Relaxed surfaces of Pb2TlCl7 (P21/m)

Miller indices refer to the conventional cell with roughly a = 7.7 Å, b = 4.0 Å, c = 17.8 Å, beta = 94.3°. A slab's termination, or an adsorbate's site, needn't be the most stable one. Unless it was free, the lattice is the bulk crystal's, which may come from another functional.

A (001) slab (14 Cl, 4 Pb and 2 Tl atoms), relaxed in r2SCAN+rVV10:
20
Lattice="4.0843 0 0 0 7.8319 0 0 0 30.3514" pbc="T T F"
Cl 3.063 3.668 7.182
Cl 1.021 0.616 8.387
Tl 1.021 2.967 8.686
Cl 1.021 5.315 9.656
Cl 3.063 2.664 10.723
Pb 3.063 5.302 11.854
Cl 1.021 7.769 12.118
Cl 1.021 3.885 13.335
Pb 3.063 1.387 13.568
Cl 3.063 6.522 14.672
Cl 1.021 1.31 15.679
Pb 1.021 6.445 16.784
Cl 3.063 3.947 17.016
Cl 3.063 0.063 18.234
Pb 1.021 2.53 18.497
Cl 1.021 5.168 19.628
Cl 3.063 2.517 20.696
Tl 3.063 4.865 21.666
Cl 3.063 7.215 21.964
Cl 1.021 4.164 23.169

A (10-3) slab (42 Cl, 12 Pb and 6 Tl atoms), relaxed in r2SCAN+rVV10 with the first 32 atoms held:
60
Lattice="4.0843 0 0 0 27.6832 0 0 0 31.433" pbc="T T F"
Cl 3.063 11.215 11.854
Cl 1.021 1.092 12.098
Tl 1.021 23.293 12.848
Pb 3.063 15.362 12.949
Cl 3.063 3.914 12.974
Cl 1.021 17.401 13.181
Cl 3.063 7.368 13.364
Pb 1.021 9.407 13.596
Cl 1.021 20.855 13.571
Tl 3.063 1.476 13.697
Cl 3.063 23.677 14.447
Pb 1.021 5.276 14.699
Cl 1.021 13.554 14.691
Cl 3.063 27.13 14.918
Cl 3.063 10.663 15.293
Cl 1.021 2.513 15.469
Cl 3.063 16.137 15.964
Cl 1.021 7.987 16.14
Cl 1.021 19.203 16.515
Cl 3.063 5.095 16.742
Pb 3.063 13.373 16.734
Cl 1.021 22.655 16.986
Tl 1.021 17.174 17.736
Pb 3.063 9.243 17.837
Cl 3.063 25.478 17.862
Cl 1.021 11.281 18.069
Cl 3.063 1.249 18.252
Pb 1.021 3.287 18.484
Cl 1.021 14.735 18.459
Tl 3.063 23.039 18.585
Cl 3.063 17.558 19.335
Cl 1.021 7.435 19.579
Cl 1.021 7.133 7.14
Cl 3.063 9.962 8.036
Cl 3.063 13.397 8.337
Tl 3.063 7.521 8.755
Pb 1.021 15.433 8.877
Cl 1.021 19.487 9.746
Pb 1.021 11.294 9.798
Cl 3.063 5.526 10.016
Cl 3.063 16.665 10.294
Cl 1.021 8.576 10.549
Cl 3.063 22.351 11.03
Cl 1.021 14.01 11.153
Pb 3.063 19.733 11.624
Cl 1.021 25.356 11.673
Cl 3.063 20.977 19.76
Pb 1.021 26.599 19.809
Cl 3.063 4.639 20.28
Cl 1.021 23.981 20.403
Cl 3.063 10.073 20.884
Cl 1.021 1.984 21.139
Cl 1.021 13.124 21.417
Pb 3.063 7.355 21.635
Cl 3.063 26.846 21.687
Pb 3.063 3.216 22.556
Tl 1.021 11.128 22.678
Cl 1.021 5.253 23.096
Cl 1.021 8.687 23.397
Cl 3.063 11.517 24.293

A (10-1) slab (28 Cl, 8 Pb and 4 Tl atoms), relaxed in r2SCAN+rVV10:
40
Lattice="4.0843 0 0 0 18.2781 0 0 0 28.0725" pbc="T T F"
Cl 3.063 12.605 7.075
Cl 1.021 17.34 7.274
Cl 1.021 2.529 7.495
Cl 1.021 9.688 7.65
Pb 1.021 14.643 8.038
Pb 3.063 0.987 8.462
Tl 3.063 10.781 8.892
Cl 1.021 6.188 9.325
Cl 3.063 15.484 9.789
Cl 1.021 12.527 9.983
Cl 3.063 3.306 10.556
Cl 3.063 9.578 10.937
Cl 1.021 0.433 10.954
Tl 1.021 5.183 11.463
Pb 1.021 14.639 12.271
Cl 3.063 6.391 12.596
Pb 3.063 1.464 12.685
Cl 3.063 16.641 12.986
Cl 3.063 12.79 13.056
Cl 1.021 3.544 13.421
Cl 3.063 9.621 14.652
Cl 1.021 0.376 15.016
Cl 1.021 14.802 15.087
Pb 1.021 11.701 15.388
Cl 1.021 6.774 15.477
Pb 3.063 16.804 15.802
Tl 3.063 7.982 16.609
Cl 1.021 3.587 17.136
Cl 3.063 12.732 17.119
Cl 1.021 9.859 17.517
Cl 3.063 0.638 18.09
Cl 1.021 15.959 18.284
Cl 3.063 6.977 18.748
Tl 1.021 2.384 19.181
Pb 1.021 12.179 19.61
Pb 3.063 16.8 20.035
Cl 3.063 3.477 20.422
Cl 3.063 10.636 20.578
Cl 3.063 14.103 20.799
Cl 1.021 0.561 20.997

A (10-2) slab (28 Cl, 8 Pb and 4 Tl atoms), relaxed in r2SCAN+rVV10 with the first 16 atoms held:
40
Lattice="4.0843 0 0 0 22.1107 0 0 0 24.7116" pbc="T T F"
Cl 1.021 20.899 10.004
Cl 1.021 15.412 10.561
Cl 3.063 12.3 10.7
Cl 1.021 5.883 10.774
Cl 3.063 8.829 11.005
Cl 1.021 2.428 11.158
Cl 3.063 18.213 11.231
Pb 3.063 0.389 11.382
Pb 1.021 16.834 13.33
Cl 1.021 21.121 13.481
Cl 3.063 14.795 13.554
Cl 1.021 8.394 13.707
Cl 3.063 11.34 13.937
Cl 1.021 4.923 14.011
Cl 3.063 1.811 14.151
Cl 3.063 18.435 14.707
Cl 1.021 3.764 7.343
Cl 3.063 19.678 7.339
Pb 1.021 21.725 7.425
Cl 1.021 13.365 7.46
Cl 3.063 16.222 7.811
Cl 3.063 6.814 7.979
Cl 1.021 9.916 7.968
Cl 3.063 1.144 8.541
Tl 3.063 13.921 9
Pb 3.063 4.352 9.136
Pb 1.021 17.819 9.225
Tl 1.021 8.104 9.516
Tl 3.063 9.12 15.196
Pb 3.063 21.515 15.486
Pb 1.021 12.872 15.576
Tl 1.021 3.302 15.711
Cl 1.021 16.079 16.17
Cl 3.063 7.307 16.744
Cl 1.021 10.409 16.733
Cl 1.021 1.002 16.901
Cl 3.063 3.858 17.251
Pb 3.063 17.609 17.287
Cl 3.063 13.459 17.368
Cl 1.021 19.656 17.373

A (001) slab (28 Cl, 8 Pb and 4 Tl atoms), relaxed in r2SCAN+rVV10 with the first 22 atoms held:
40
Lattice="4.0843 0 0 0 7.8319 0 0 0 47.6283" pbc="T T F"
Cl 3.063 6.522 14.671
Cl 1.021 1.31 15.68
Pb 1.021 6.445 16.781
Cl 3.063 3.945 17.014
Cl 3.063 0.06 18.235
Pb 1.021 2.528 18.497
Cl 1.021 5.168 19.62
Cl 3.063 2.516 20.695
Tl 3.063 4.872 21.653
Cl 3.063 7.22 21.965
Cl 1.021 4.175 23.141
Cl 3.063 1.792 24.487
Cl 1.021 6.579 25.664
Tl 1.021 1.094 25.976
Cl 1.021 3.45 26.933
Cl 3.063 0.798 28.008
Pb 3.063 3.438 29.131
Cl 1.021 5.906 29.393
Cl 1.021 2.022 30.614
Pb 3.063 7.354 30.847
Cl 3.063 4.657 31.948
Cl 1.021 7.276 32.957
Cl 3.063 3.668 7.182
Cl 1.021 0.616 8.387
Tl 1.021 2.967 8.686
Cl 1.021 5.315 9.656
Cl 3.063 2.664 10.723
Pb 3.063 5.302 11.854
Cl 1.021 7.769 12.118
Cl 1.021 3.885 13.335
Pb 3.063 1.387 13.568
Pb 1.021 4.58 34.06
Cl 3.063 2.081 34.293
Cl 3.063 6.029 35.511
Pb 1.021 0.665 35.774
Cl 1.021 3.302 36.905
Cl 3.063 0.651 37.972
Tl 3.063 3 38.942
Cl 3.063 5.35 39.241
Cl 1.021 2.299 40.446
